Relaxed crystal structures

CsNO2 (P3121), relaxed in r2SCAN+rVV10:
{"group": "P3_121", "cell": {"a": 5.845, "c": 7.776}, "sites": [["Cs", "3a", 0.2988, 0, "1/3"], ["N", "3b", 0.3167, 0, "5/6"], ["O", "6c", 0.1108, 0.4877, 0.051]]}

N2O4 (P-1), relaxed in r2SCAN+rVV10:
{"group": "P-1", "cell": {"a": 3.907, "b": 5.153, "c": 5.757, "alpha": 77.68, "beta": 59.8, "gamma": 48.89}, "sites": [["N", "2i", -0.029, -0.0256, 0.1676], ["O", "2i", -0.05, 0.1763, 0.2542], ["O", "2i", -0.0418, 0.7479, 0.2516]]}

N2O4 (C2/m), no spin, relaxed in r2SCAN+rVV10:
{"group": "C2/m", "cell": {"a": 4.263, "b": 8.705, "c": 4.575, "beta": 94.43}, "sites": [["N", "4i", 0.1411, 0, 0.1588], ["O", "8j", 0.2129, 0.1258, 0.2392]]}

N2O4 (P-3m1), relaxed in r2SCAN+rVV10:
{"group": "P-3m1", "cell": {"a": 5.556, "c": 5.694}, "sites": [["N", "2c", 0, 0, 0.2596], ["N", "2d", "1/3", "2/3", 0.4927], ["O", "2d", "1/3", "2/3", 0.3032], ["O", "6i", 0.2608, 1.1304, 0.2577]]}

N2O4 (P1), no spin, relaxed in r2SCAN+rVV10:
{"group": "P1", "cell": {"a": 5.279, "b": 5.097, "c": 3.459, "alpha": 75.95, "beta": 98.88, "gamma": 62.45}, "sites": [["N", "1a", 0, 0, 0], ["O", "1a", 0.0914, 0.1849, -0.1409], ["O", "1a", 0.7565, 0.1127, 0.0806], ["O", "1a", 0.1533, 0.7173, 0.0493], ["N", "1a", 0.7574, 0.5714, -0.0698], ["O", "1a", 0.5976, 0.7467, 0.6229]]}

CsN5 (Imm2), no spin, relaxed in r2SCAN+rVV10:
{"group": "Imm2", "cell": {"a": 6.541, "b": 5.915, "c": 6.033}, "sites": [["Cs", "2b", 0, 0.5, 0.484], ["N", "2a", 0, 0, 0.1899], ["N", "4d", 0, 0.1808, 0.0609], ["N", "4d", 0, 0.1118, 0.8527]]}

CsNO3 (P63mc), relaxed in r2SCAN+rVV10:
{"group": "P6_3mc", "cell": {"a": 5.967, "c": 6.245}, "sites": [["Cs", "2b", "1/3", "2/3", 0.3485], ["N", "2a", 0, 0, -0.0024], ["O", "6c", 0.1214, 0.8786, -0.003]]}

CsNO3 (R-3m), no spin, relaxed in r2SCAN+rVV10:
{"group": "R-3m", "cell": {"a": 6.135, "c": 16.957}, "sites": [["Cs", "6c", 0, 0, 0.2759], ["N", "6c", 0, 0, 0.0847], ["O", "18h", 0.1182, 0.8818, 0.0854]]}

CsNO2 (Imm2), no spin, relaxed in r2SCAN+rVV10:
{"group": "Imm2", "cell": {"a": 4.534, "b": 6.196, "c": 6.986}, "sites": [["Cs", "2a", 0, 0, 0.572], ["N", "2a", 0, 0, 0.1016], ["O", "4d", 0, 0.1716, 0.0056]]}

CsNO2 (Amm2), relaxed in r2SCAN+rVV10:
{"group": "Amm2", "cell": {"a": 3.799, "b": 6.997, "c": 5.905}, "sites": [["Cs", "2a", 0, 0, 0], ["N", "2b", 0.5, 0, 0.4781], ["O", "4e", 0.5, 0.1514, 0.593]]}
